Relaxed point defects in Y4Bi4Sn6RhAuO28 (P1)

Each is one defect in a periodic cell, named by the atoms that it adds and removes. Nearby atoms may have rearranged, and its site needn't be the most stable one. Unless it was free, the lattice is the bulk crystal's, which may come from another functional.

Sn in place of one Au atom (AuBi8O56Rh2Sn13Y8, charge -1), loosely relaxed in r2SCAN:
88
Lattice="-7.4344 -0.0006 -7.3707 7.4387 0.0344 -7.3748 -0.0247 -10.5173 0.0057" pbc="T T T"
Sn -0.04 -5.159 -14.683
O -0.419 -6.418 -13.119
O 0.307 -3.889 -13.121
Sn 1.85 -2.555 -12.866
Bi 1.879 -7.873 -12.774
Bi -1.837 -2.462 -12.793
O -0.399 -9.133 -12.579
O 0.304 -1.227 -12.564
O 1.804 -9.576 -11.075
O -1.901 -0.76 -11.121
Sn -3.785 -10.452 -10.992
Sn -0.054 -10.424 -11.007
Sn 3.655 -10.425 -10.993
O -1.932 -6.91 -11.004
Y -0.05 -5.201 -11.037
O -1.896 -3.988 -10.967
O 1.853 -3.44 -11.006
O 1.825 -6.366 -10.947
O -3.477 -9.151 -9.433
O -0.464 -9.189 -9.435
O 3.961 -9.12 -9.436
O -4.049 -1.234 -9.446
O 3.376 -1.198 -9.41
O 0.379 -1.146 -9.419
Sn -1.928 -7.796 -9.156
Sn 5.514 -7.778 -9.156
Sn -5.602 -2.568 -9.163
Sn 1.829 -2.561 -9.161
Bi -5.532 -7.637 -9.04
Bi 1.918 -7.619 -9.045
Bi -1.992 -2.734 -9.047
Bi 5.45 -2.712 -9.048
O -3.507 -6.478 -8.884
O -0.38 -6.462 -8.876
O -4.027 -3.9 -8.9
O 0.278 -3.875 -8.87
O 3.407 -3.87 -8.86
O 3.948 -6.458 -8.825
Y -3.779 -10.455 -7.352
Y -0.077 -10.402 -7.391
Y 3.68 -10.42 -7.367
Y 7.379 -10.404 -7.394
O 5.509 -4.274 -7.351
O -5.621 -9.236 -7.265
O 1.819 -9.221 -7.279
O -1.945 -8.692 -7.317
O 5.493 -8.688 -7.323
O -5.599 -6.07 -7.35
O 1.829 -6.037 -7.341
Rh -3.764 -5.186 -7.311
Sn -0.043 -5.17 -7.314
Rh 3.644 -5.141 -7.292
O -1.92 -4.287 -7.336
O -5.585 -1.677 -7.323
O 1.845 -1.659 -7.285
O -1.899 -1.135 -7.278
O 5.554 -1.118 -7.27
O -3.51 -6.473 -5.741
O 3.915 -6.472 -5.736
O -0.423 -6.396 -5.728
O -4.03 -3.911 -5.739
O 0.328 -3.881 -5.72
O 3.413 -3.911 -5.743
Sn -1.931 -7.785 -5.489
Sn 5.508 -7.785 -5.494
Au 1.855 -2.58 -5.493
Bi 1.881 -7.894 -5.407
Bi -1.932 -2.474 -5.419
O -3.487 -9.125 -5.182
O -0.406 -9.146 -5.209
O 3.952 -9.146 -5.201
O 3.376 -1.277 -5.226
O -4.053 -1.239 -5.195
O 0.284 -1.244 -5.238
O 1.803 -9.616 -3.736
Y -3.776 -5.175 -3.743
Y 3.68 -5.206 -3.691
O 1.871 -3.475 -3.677
O -1.894 -0.771 -3.719
Sn -0.058 -10.442 -3.638
O -1.938 -6.916 -3.624
O 1.808 -6.39 -3.58
Y -0.072 -5.23 -3.64
O -1.904 -3.992 -3.585
O -0.452 -9.205 -2.06
O 0.367 -1.185 -2.087
O -0.378 -6.481 -1.502
O 0.297 -3.911 -1.527

Sn in place of one Au atom (AuBi8O56Rh2Sn13Y8, charge -2, atomic moments summing to 0.9 μB), loosely relaxed in r2SCAN:
88
Lattice="-7.4344 -0.0006 -7.3707 7.4387 0.0344 -7.3748 -0.0247 -10.5173 0.0057" pbc="T T T"
Sn -0.017 -5.17 -14.684
O -0.4 -6.434 -13.118
O 0.328 -3.912 -13.11
Sn 1.853 -2.548 -12.865
Bi 1.868 -7.865 -12.771
Bi -1.929 -2.532 -12.816
O -0.397 -9.146 -12.584
O 0.342 -1.198 -12.581
O 1.79 -9.552 -11.053
O -1.893 -0.779 -11.094
Sn -3.771 -10.467 -11.001
Sn -0.058 -10.442 -11.01
Sn 3.628 -10.418 -10.985
O -1.92 -6.918 -11.003
Y -0.032 -5.184 -11.036
O -1.884 -4.001 -10.962
O 1.865 -3.424 -10.99
O 1.83 -6.364 -10.948
O -4.051 -1.243 -9.453
O -3.488 -9.152 -9.442
O -0.471 -9.19 -9.444
O 3.947 -9.113 -9.425
O 3.361 -1.192 -9.397
O 0.38 -1.147 -9.416
Sn -1.925 -7.803 -9.153
Sn 5.512 -7.779 -9.16
Sn -5.599 -2.579 -9.191
Bi -2.007 -2.727 -9.059
Bi 5.448 -2.684 -9.074
Sn 1.833 -2.556 -9.133
Bi -5.527 -7.655 -9.048
Bi 1.921 -7.611 -9.035
O -3.503 -6.489 -8.879
O -0.381 -6.457 -8.857
O 3.932 -6.461 -8.858
O -4.021 -3.907 -8.907
O 0.292 -3.878 -8.869
O 3.425 -3.854 -8.829
Y -0.08 -10.432 -7.381
Y 3.666 -10.422 -7.351
Y 7.378 -10.431 -7.371
O -5.59 -6.094 -7.352
O 5.551 -4.294 -7.383
Y -3.8 -10.471 -7.336
O -5.633 -9.237 -7.265
O 1.803 -9.218 -7.275
O -1.951 -8.692 -7.305
O 5.502 -8.693 -7.327
O 1.846 -6.016 -7.315
Rh -3.767 -5.184 -7.313
Rh 3.704 -5.167 -7.284
Sn -0.037 -5.147 -7.302
O -1.924 -4.278 -7.343
O -5.594 -1.692 -7.344
O 1.82 -1.626 -7.271
O -1.932 -1.14 -7.324
O 5.539 -1.125 -7.283
O 3.934 -6.518 -5.756
O -3.518 -6.464 -5.737
O -0.428 -6.369 -5.726
O 3.609 -3.992 -5.712
O -4.06 -3.925 -5.737
O 0.271 -3.824 -5.717
Sn -1.939 -7.757 -5.485
Sn 5.519 -7.8 -5.492
Au 1.853 -2.567 -5.484
Bi 1.856 -7.909 -5.404
Bi -1.85 -2.429 -5.425
O 0.051 -1.107 -5.321
O 3.966 -9.166 -5.205
O -3.484 -9.111 -5.167
O -0.385 -9.034 -5.156
O 3.424 -1.308 -5.225
O -4.074 -1.199 -5.213
O 1.8 -9.666 -3.767
Sn -0.094 -10.432 -3.652
Y -3.772 -5.156 -3.75
Y 3.691 -5.222 -3.708
O 1.891 -3.509 -3.688
O -1.942 -6.891 -3.619
O 1.81 -6.4 -3.583
Y -0.057 -5.208 -3.639
O -1.893 -3.983 -3.586
O -1.938 -0.77 -3.625
O -0.451 -9.207 -2.06
O 0.359 -1.206 -2.121
O -0.369 -6.495 -1.501
O 0.322 -3.931 -1.533
